Relaxed surfaces of BeZn2Si3As6 (Fdd2)

Miller indices refer to the conventional cell with roughly a = 23.4 Å, b = 7.8 Å, c = 10.8 Å. A slab's termination, or an adsorbate's site, needn't be the most stable one. Unless it was free, the lattice is the bulk crystal's, which may come from another functional.

A (100) slab with H added as an adsorbate (As12Be2HSi6Zn4, net moment 1 μB), relaxed in r2SCAN with the first 12 atoms held:
25
Lattice="6.6783 0 0 -2.1285 6.33 0 0 0 23.7469" pbc="T T F"
As 2.389 0.754 5.559
As 4.525 3.837 5.636
Si 2.482 2.89 6.236
Zn -1.866 6.205 6.23
Be 3.248 0.11 7.622
As 1.075 4.129 7.592
Si 5.552 3.224 7.659
As 5.408 0.856 7.814
As 2.187 0.768 9.541
Zn 2.217 3.211 9.605
As 4.493 4.033 9.615
Si 6.6 0.057 9.707
Si 3.264 0.055 11.55
As 5.52 0.797 11.682
Zn 5.531 3.233 11.654
As 1.144 4.031 11.655
As 2.064 0.877 13.442
Be 6.59 0.068 13.55
Si 2.194 3.267 13.641
As 4.41 4.12 13.608
Zn 1.289 6.105 15.136
As 5.508 0.907 15.299
Si -1.076 3.222 15.443
As 1.198 3.787 15.722
H 4.946 3.678 16.7

A (100) slab with H added as an adsorbate (As12Be2HSi6Zn4, net moment 1 μB), relaxed in r2SCAN with the first 12 atoms held:
25
Lattice="6.6783 0 0 -2.1285 6.33 0 0 0 23.7469" pbc="T T F"
As 2.389 0.754 5.559
As 4.525 3.837 5.636
Si 2.482 2.89 6.236
Zn -1.866 6.205 6.23
Be 3.248 0.11 7.622
As 1.075 4.129 7.592
Si 5.552 3.224 7.659
As 5.408 0.856 7.814
As 2.187 0.768 9.541
Zn 2.217 3.211 9.605
As 4.493 4.033 9.615
Si 6.6 0.057 9.707
Si 3.263 0.054 11.549
Zn 5.551 3.218 11.643
As 5.52 0.786 11.68
As 1.154 4.03 11.659
As 2.069 0.865 13.449
Be 6.61 0.051 13.513
Si 2.211 3.254 13.636
As 4.437 4.109 13.622
Zn 1.327 6.125 15.116
As 5.559 0.915 15.322
Si -1.041 3.251 15.461
As 1.234 3.81 15.727
H 6.331 0.51 16.549

A (100) slab with H added as an adsorbate (As12Be2HSi6Zn4, net moment 1 μB), relaxed in r2SCAN with the first 12 atoms held:
25
Lattice="6.6783 0 0 -2.1285 6.33 0 0 0 23.7469" pbc="T T F"
As 2.389 0.754 5.559
As 4.525 3.837 5.636
Si 2.482 2.89 6.236
Zn -1.866 6.205 6.23
Be 3.248 0.11 7.622
As 1.075 4.129 7.592
Si 5.552 3.224 7.659
As 5.408 0.856 7.814
As 2.187 0.768 9.541
Zn 2.217 3.211 9.605
As 4.493 4.033 9.615
Si 6.6 0.057 9.707
Si 3.259 0.055 11.538
Zn 5.567 3.214 11.635
As 1.167 4.033 11.647
As 5.52 0.78 11.706
As 2.07 0.89 13.438
Be 6.526 0.033 13.607
Si 2.256 3.272 13.61
As 4.476 4.104 13.616
Zn 1.475 6.147 14.928
Si -0.971 3.233 15.444
As 6.035 0.913 15.69
As 1.304 3.869 15.674
H 4.646 0.53 16.29
